Relaxed crystal structures

CsSnCl3 (R3m), relaxed in r2SCAN:
{"group": "R3m", "cell": {"a": 8.096, "c": 9.403}, "sites": [["Cs", "3a", 0, 0, 0], ["Sn", "3a", 0, 0, 0.4966], ["Cl", "9b", 0.1516, -0.1516, 0.3356]]}

SnCl2 (Amm2), relaxed in r2SCAN+rVV10:
{"group": "Amm2", "cell": {"a": 4.224, "b": 13.893, "c": 7.905}, "sites": [["Sn", "2b", 0.5, 0, 0.955], ["Sn", "4d", 0, 0.1584, 0.4647], ["Cl", "2b", 0.5, 0, 0.6159], ["Cl", "2a", 0, 0, 0.275], ["Cl", "4d", 0, 0.1318, 0.8954], ["Cl", "4e", 0.5, 0.1933, 0.2569]]}

SnCl2 (Pm), relaxed in r2SCAN+rVV10:
{"group": "Pm", "cell": {"a": 7.824, "b": 4.204, "c": 7.834, "beta": 114.72}, "sites": [["Sn", "1a", 0.951, 0, 0.018], ["Sn", "1a", 0.2918, 0, 0.6969], ["Sn", "1b", 0.6579, 0.5, 0.3799], ["Cl", "1a", 0.4338, 0, 0.1872], ["Cl", "1a", 0.676, 0, 0.6918], ["Cl", "1a", 0.9455, 0, 0.4345], ["Cl", "1b", 0.0815, 0.5, 0.8479], ["Cl", "1b", 0.2974, 0.5, 0.4788], ["Cl", "1b", 0.7143, 0.5, 0.0486]]}

SnCl2 (Cm), relaxed in r2SCAN+rVV10:
{"group": "Cm", "cell": {"a": 15.803, "b": 8.464, "c": 7.92, "beta": 116.99}, "sites": [["Sn", "2a", 0, 0, 0], ["Sn", "2a", 0.1392, 0, 0.6813], ["Sn", "2a", 0.4515, 0, 0.0351], ["Sn", "2a", 0.6553, 0, 0.6796], ["Sn", "4b", 0.3254, 0.2564, 0.3734], ["Cl", "2a", 0.2065, 0, 0.184], ["Cl", "2a", 0.3364, 0, 0.6772], ["Cl", "2a", 0.4667, 0, 0.429], ["Cl", "2a", 0.7131, 0, 0.1687], ["Cl", "2a", 0.8349, 0, 0.6786], ["Cl", "2a", 0.9649, 0, 0.4042], ["Cl", "4b", 0.0407, 0.224, 0.8224], ["Cl", "4b", 0.1418, 0.2586, 0.4568], ["Cl", "4b", 0.3397, 0.2311, 0.0289]]}

SnCl2 (Pmn21), relaxed in r2SCAN+rVV10:
{"group": "Pmn2_1", "cell": {"a": 4.29, "b": 7.681, "c": 9.406}, "sites": [["Sn", "2a", 0, 0.9769, 0.085], ["Sn", "2a", 0, 0.5055, 0.3329], ["Cl", "2a", 0, 0.9269, 0.4322], ["Cl", "2a", 0, 0.7448, 0.8641], ["Cl", "2a", 0, 0.3589, 0.085], ["Cl", "2a", 0, 0.2999, 0.6927]]}

Sn3BrCl5 (Amm2), relaxed in r2SCAN+rVV10:
{"group": "Amm2", "cell": {"a": 4.234, "b": 13.855, "c": 8.082}, "sites": [["Sn", "2b", 0.5, 0, 0.962], ["Sn", "4d", 0, 0.1602, 0.4537], ["Br", "2b", 0.5, 0, 0.6085], ["Cl", "2a", 0, 0, 0.2653], ["Cl", "4d", 0, 0.1315, 0.8955], ["Cl", "4e", 0.5, 0.1947, 0.2496]]}
